Relaxed structures: Fm-3m Cs2PbCl6(111) on R-3m Bi2Se3(0001)

1 cell of Cs2PbCl6(111) on 3 of Bi2Se3(0001), with [1-10] along [10-10]; the film is strained by −2.1% and −2.1% in the plane and +1.3% along its normal. The learned potential PET-MAD placed the film on the substrate, for up to three pairs of terminations. DFT then relaxed up to 6 Å on each side of the interface, with the rest of the substrate held and the rest of the film rigid, and the same atoms of each slab alone.

The strained slab of Fm-3m Cs2PbCl6(111) alone (24 Cl, 8 Cs and 4 Pb atoms), relaxed in r2SCAN+rVV10:
36
Lattice="0 7.1838 0 -6.2213 -3.5919 0 0 0 34.56" pbc="T T F"
Cs -6.121 -1.047 6.739
Cl -3.004 0.742 6.697
Cl -6.133 2.545 6.699
Cl -3.007 4.355 6.701
Pb -4.048 2.546 8.133
Cl -5.077 -2.862 9.644
Cl -5.074 0.763 9.641
Cl -1.993 2.545 9.643
Cs -1.975 -1.049 9.735
Cs -4.048 2.528 12.712
Cl -4.032 -1.076 12.754
Cl -0.953 0.725 12.757
Cl -0.934 4.343 12.756
Pb -1.975 -1.064 14.242
Cl -3.014 0.714 15.728
Cl -6.136 2.539 15.728
Cl -2.992 4.33 15.728
Cs -6.122 -1.064 15.772
Cl -5.081 -2.841 18.826
Cs -1.974 -1.064 18.782
Cl -5.101 0.725 18.827
Cl -1.958 2.516 18.824
Pb -6.122 -1.064 20.313
Cl -4.063 -1.052 21.798
Cl -0.918 0.738 21.798
Cs -4.048 2.528 21.842
Cl -0.94 4.306 21.798
Cs -6.119 -1.059 24.825
Cl -3.017 0.754 24.931
Cl -6.101 2.529 24.93
Cl -3.02 4.315 24.93
Pb -4.045 2.533 26.431
Cs -1.975 -1.059 27.844
Cl -5.089 -2.85 27.877
Cl -5.088 0.735 27.88
Cl -1.969 2.535 27.883
